Relaxed structures: Pnma CaZrO3(100) on I-42d CuInS2(110)

2 cells of CaZrO3(100) on 2 of CuInS2(110), with [010] along [1-10]; the film is strained by −0.4% and −2.8% in the plane and +1.0% along its normal. The learned potential PET-MAD placed the film on the substrate, for up to three pairs of terminations. DFT then relaxed up to 6 Å on each side of the interface, with the rest of the substrate held and the rest of the film rigid, and the same atoms of each slab alone.

The interface (28 Ca, 24 Cu, 24 In, 84 O, 48 S and 28 Zr atoms), relaxed in r2SCAN+rVV10:
236
Lattice="4.4591 6.3681 0 -9.0945 6.3681 0 0 0 56" pbc="T T F"
S 1.046 3.769 6.778
S -1.272 10.137 6.778
S -1.075 0.843 6.902
S -3.393 7.211 6.902
In -5.427 5.997 7.51
In 1.35 5.997 7.51
Cu -0.854 2.984 7.578
Cu -3.172 9.352 7.578
Cu -4.719 3.312 8.76
Cu 2.058 3.312 8.76
S -2.435 3.916 8.847
S -4.753 10.284 8.847
In -9.027 6.399 8.927
In -2.251 6.399 8.927
S -6.765 7.344 9.067
S 0.012 7.344 9.067
S -5.639 4.064 10.753
S 1.138 4.064 10.753
In -1.183 3.179 10.862
Cu -5.688 6.367 10.862
Cu 1.089 6.367 10.862
In -3.501 9.547 10.862
S -3.504 7.072 10.987
S 3.273 7.072 10.987
S -6.908 7.072 12.699
S -0.131 7.072 12.699
Cu 0 0 12.812
In -4.547 3.184 12.812
In 2.229 3.184 12.812
Cu -2.318 6.368 12.812
S -2.231 4.072 12.924
S -4.549 10.441 12.924
S -1.072 0.888 14.642
S -3.39 7.256 14.642
Cu -1.159 3.184 14.755
In -5.706 6.368 14.755
In 1.071 6.368 14.755
Cu -3.477 9.552 14.755
S 1.028 3.888 14.868
S -1.29 10.256 14.868
S -2.36 3.888 16.586
S -4.678 10.256 16.586
In 0 0 16.699
Cu -4.547 3.184 16.699
Cu 2.23 3.184 16.699
In -2.318 6.368 16.699
S -6.778 7.256 16.811
S -0.001 7.257 16.811
S -5.619 4.072 18.529
S 1.157 4.073 18.529
In -1.159 3.184 18.642
Cu -5.706 6.368 18.642
Cu 1.071 6.368 18.642
In -3.477 9.552 18.642
S -3.519 7.072 18.755
S 3.257 7.072 18.755
S -6.908 7.072 20.473
S -0.131 7.072 20.473
Cu 0 0 20.586
In -4.547 3.184 20.586
In 2.23 3.184 20.586
Cu -2.318 6.368 20.586
S -2.231 4.072 20.698
S -4.549 10.441 20.698
S -1.072 0.888 22.416
S -3.39 7.256 22.416
Cu -1.159 3.184 22.529
In -5.706 6.368 22.529
In 1.071 6.368 22.529
Cu -3.477 9.552 22.529
S 1.028 3.888 22.642
S -1.29 10.256 22.642
S -2.399 3.867 24.312
Cu -0.098 9.494 24.446
S -4.667 10.223 24.358
Cu 2.227 3.225 24.507
In -2.322 6.335 24.456
In -4.611 12.698 24.454
S -0.021 7.23 24.612
S -6.777 7.301 24.567
S -5.66 4.16 26.171
In -1.073 3.099 26.262
S 1.162 4.126 26.333
Cu -5.704 6.453 26.43
S 3.147 7.017 26.448
In -3.469 9.561 26.436
Cu 0.878 6.403 26.601
S -3.446 7.073 26.59
Cu -1.622 6.328 27.815
Cu -4.43 12.436 27.755
In -4.373 3.564 28.148
S -6.963 7.029 28.244
S -1.982 4.135 28.282
S -4.668 10.32 28.431
S 0.161 7.463 28.539
In 1.734 3.181 28.586
Ca -4.517 7.349 29.527
O -4.641 4.993 29.711
O 0.234 2.424 29.947
O 1.888 4.817 29.966
O -2.634 8.339 30.055
Ca 2.335 7.29 30.533
O -6.056 8.589 30.729
Ca -2.246 10.539 30.665
O -1.772 5.547 30.866
O 4.201 6.132 31.12
Zr -7.798 7.514 31.111
Zr -1.242 7.473 31.123
Zr -3.323 4.326 31.228
Zr -5.653 10.536 31.163
Ca 0.045 4.299 31.276
O -0.368 9.311 31.405
O -2.047 2.877 31.981
O 0.642 6.699 32.036
O -6.69 6.028 32.09
O -3.927 10.137 32.215
O 0.666 1.991 32.804
O 2.39 4.469 32.815
O -3.885 5.097 32.926
O -2.033 7.723 32.955
O -0.436 4.596 33.635
Ca -4.418 12.144 33.609
Ca -0.035 9.022 33.715
O -5.032 7.837 33.757
Zr -1.057 2.652 33.888
Zr -5.606 5.906 33.862
Zr 1.178 5.874 33.872
Zr -3.402 9.018 33.874
O 2.84 7.062 34.133
O -1.79 10.32 34.202
Ca -2.245 5.9 34.317
Ca -6.822 9.084 34.331
O -2.657 3.23 35.064
O -7.226 6.473 35.06
O 0.094 7.157 35.082
O -4.482 10.364 35.09
O 0.109 2.403 35.653
O 1.823 4.85 35.652
O -4.438 5.587 35.653
O -2.724 8.034 35.652
Ca 2.244 7.48 36.496
Ca -2.304 10.664 36.496
O -1.68 5.48 36.557
O -6.227 8.664 36.557
Zr -3.319 4.254 36.82
Zr -7.867 7.438 36.82
Zr -1.089 7.438 36.819
Zr -5.636 10.622 36.819
Ca 0.127 4.212 37.142
O 4.048 6.212 37.082
Ca -4.42 7.396 37.142
O -0.499 9.396 37.082
O -2.199 2.921 37.986
O -6.746 6.105 37.986
O 0.548 6.842 37.986
O -3.999 10.026 37.986
O 0.59 2.067 38.563
O 2.304 4.512 38.563
O -3.957 5.251 38.563
O -2.243 7.697 38.563
Ca 0.082 8.988 39.408
Ca -4.465 12.172 39.408
O -0.455 4.621 39.47
O -5.002 7.805 39.47
Zr -1.046 2.663 39.731
Zr -5.593 5.846 39.731
Zr 1.185 5.847 39.729
Zr -3.362 9.031 39.729
O 2.824 7.072 39.994
O -1.723 10.256 39.994
Ca -2.262 5.888 40.053
Ca -6.809 9.072 40.053
O -2.682 3.259 40.897
O -7.23 6.443 40.897
O 0.066 7.179 40.898
O -4.481 10.363 40.898
O 0.109 2.403 41.476
O 1.823 4.85 41.475
O -4.438 5.587 41.476
O -2.724 8.034 41.475
Ca 2.244 7.48 42.319
Ca -2.304 10.664 42.319
O -1.68 5.48 42.381
O -6.227 8.664 42.381
Zr -3.319 4.254 42.643
Zr -7.867 7.438 42.643
Zr -1.089 7.438 42.642
Zr -5.636 10.622 42.642
O 4.048 6.212 42.905
O -0.499 9.396 42.905
Ca 0.127 4.212 42.965
Ca -4.42 7.396 42.965
O -2.199 2.921 43.81
O -6.746 6.105 43.81
O 0.548 6.842 43.81
O -3.999 10.026 43.81
O 0.578 2.093 44.352
O 2.275 4.514 44.352
O -3.969 5.277 44.352
O -2.273 7.698 44.352
Ca 0.089 8.986 45.217
Ca -4.458 12.17 45.217
O -0.457 4.624 45.312
O -5.005 7.808 45.312
Zr -1.011 2.654 45.574
Zr -5.558 5.838 45.574
Zr 1.206 5.819 45.572
Zr -3.342 9.002 45.572
Ca -2.293 5.907 45.818
Ca -6.841 9.091 45.818
O 2.792 7.094 45.861
O -1.755 10.278 45.861
O -2.672 3.414 46.661
O -7.22 6.598 46.661
O -0.078 7.118 46.661
O -4.625 10.302 46.661
O 0.168 2.337 47.229
O 1.907 4.82 47.229
O -4.379 5.521 47.229
O -2.641 8.004 47.229
Ca 2.406 7.364 48.28
Ca -2.141 10.548 48.28
Zr -3.18 4.101 48.485
Zr -7.727 7.285 48.485
Zr -0.898 7.361 48.484
Zr -5.445 10.546 48.484
Ca 0.273 4.115 48.757
Ca -4.275 7.299 48.757
O 4.174 6.127 48.907
O -0.374 9.311 48.907
O -2.33 5.936 49
O -6.878 9.12 49
O -1.741 3.062 49.25
O -6.289 6.246 49.25
O 0.571 6.367 49.252
O -3.976 9.551 49.252

The strained slab of Pnma CaZrO3(100) alone (28 Ca, 84 O and 28 Zr atoms), relaxed in r2SCAN+rVV10:
140
Lattice="4.4591 6.3681 0 -9.0945 6.3681 0 0 0 33.6" pbc="T T F"
O -0.326 2.26 7.272
O 1.812 5.311 7.271
O -4.874 5.441 7.272
O -2.735 8.497 7.271
O -1.785 5.555 7.614
O -6.33 8.738 7.615
O 0.149 8.946 7.56
O -4.401 12.133 7.563
Ca 2.116 7.569 7.775
Ca -2.434 10.755 7.774
Zr -3.437 4.405 8.041
Zr -1.27 7.502 8.04
Zr -7.985 7.591 8.042
Zr -5.818 10.685 8.042
Ca -0.014 4.317 8.268
Ca -4.561 7.498 8.267
O -2.243 2.991 9.298
O -6.79 6.175 9.298
O 0.468 6.861 9.298
O -4.079 10.046 9.298
O 0.593 1.925 9.86
O 2.438 4.56 9.859
O -3.954 5.109 9.859
O -2.107 7.747 9.858
O -0.415 4.595 10.687
O -4.961 7.779 10.686
Ca 0.133 8.956 10.692
Ca -4.414 12.141 10.692
Zr -1.066 2.666 10.96
Zr -5.613 5.85 10.96
Zr 1.176 5.867 10.961
Zr -3.371 9.052 10.961
O 2.842 7.06 11.2
O -1.705 10.244 11.201
Ca -2.257 5.886 11.32
Ca -6.804 9.068 11.321
O -2.663 3.226 12.171
O -7.21 6.411 12.171
O 0.103 7.176 12.171
O -4.444 10.36 12.171
O 0.118 2.398 12.724
O 1.832 4.845 12.723
O -4.429 5.582 12.724
O -2.715 8.029 12.723
O -1.671 5.475 13.628
Ca 2.253 7.475 13.566
O -6.218 8.659 13.628
Ca -2.295 10.659 13.566
Zr -3.31 4.249 13.89
Zr -7.857 7.433 13.89
Zr -1.08 7.433 13.89
Zr -5.627 10.617 13.89
Ca 0.136 4.207 14.213
O 4.057 6.207 14.152
Ca -4.411 7.391 14.213
O -0.49 9.391 14.152
O -2.19 2.916 15.057
O -6.737 6.1 15.057
O 0.557 6.837 15.057
O -3.99 10.021 15.057
O 0.599 2.062 15.633
O 2.313 4.507 15.634
O -3.948 5.246 15.633
O -2.234 7.692 15.634
O -0.445 4.616 16.541
O -4.993 7.8 16.541
Ca 0.091 8.983 16.479
Ca -4.456 12.167 16.479
Zr -1.036 2.658 16.802
Zr -5.584 5.842 16.802
Zr 1.194 5.842 16.8
Zr -3.353 9.026 16.8
Ca -2.252 5.883 17.123
O 2.833 7.067 17.065
Ca -6.8 9.067 17.123
O -1.714 10.251 17.065
O -2.673 3.254 17.968
O -7.221 6.438 17.968
O 0.075 7.174 17.969
O -4.472 10.358 17.969
O 0.118 2.398 18.547
O 1.832 4.845 18.546
O -4.429 5.582 18.547
O -2.715 8.029 18.546
Ca 2.253 7.475 19.39
Ca -2.295 10.659 19.39
O -1.671 5.475 19.451
O -6.218 8.659 19.451
Zr -3.31 4.249 19.714
Zr -7.857 7.433 19.714
Zr -1.08 7.433 19.713
Zr -5.627 10.617 19.713
Ca 0.136 4.207 20.036
O 4.057 6.207 19.976
Ca -4.411 7.391 20.036
O -0.49 9.391 19.976
O -2.19 2.916 20.881
O -6.737 6.1 20.881
O 0.557 6.837 20.881
O -3.99 10.021 20.881
O 0.587 2.088 21.422
O 2.284 4.509 21.423
O -3.96 5.272 21.422
O -2.264 7.693 21.423
Ca 0.098 8.981 22.288
Ca -4.449 12.165 22.288
O -0.448 4.619 22.383
O -4.995 7.803 22.383
Zr -1.002 2.649 22.645
Zr -5.549 5.833 22.645
Zr 1.215 5.814 22.642
Zr -3.332 8.998 22.642
Ca -2.284 5.902 22.889
O 2.801 7.089 22.932
Ca -6.832 9.086 22.889
O -1.746 10.273 22.932
O -2.663 3.409 23.732
O -7.21 6.593 23.732
O -0.069 7.113 23.732
O -4.616 10.297 23.732
O 0.177 2.332 24.3
O 1.916 4.815 24.299
O -4.37 5.516 24.3
O -2.632 7.999 24.299
Ca 2.415 7.359 25.35
Ca -2.132 10.543 25.35
Zr -3.171 4.096 25.556
Zr -7.718 7.28 25.556
Zr -0.888 7.356 25.555
Zr -5.436 10.54 25.555
Ca 0.282 4.11 25.828
Ca -4.266 7.294 25.828
O 4.183 6.122 25.978
O -0.365 9.306 25.978
O -2.321 5.931 26.071
O -6.869 9.115 26.071
O -1.732 3.057 26.321
O -6.28 6.241 26.321
O 0.58 6.362 26.323
O -3.967 9.546 26.323
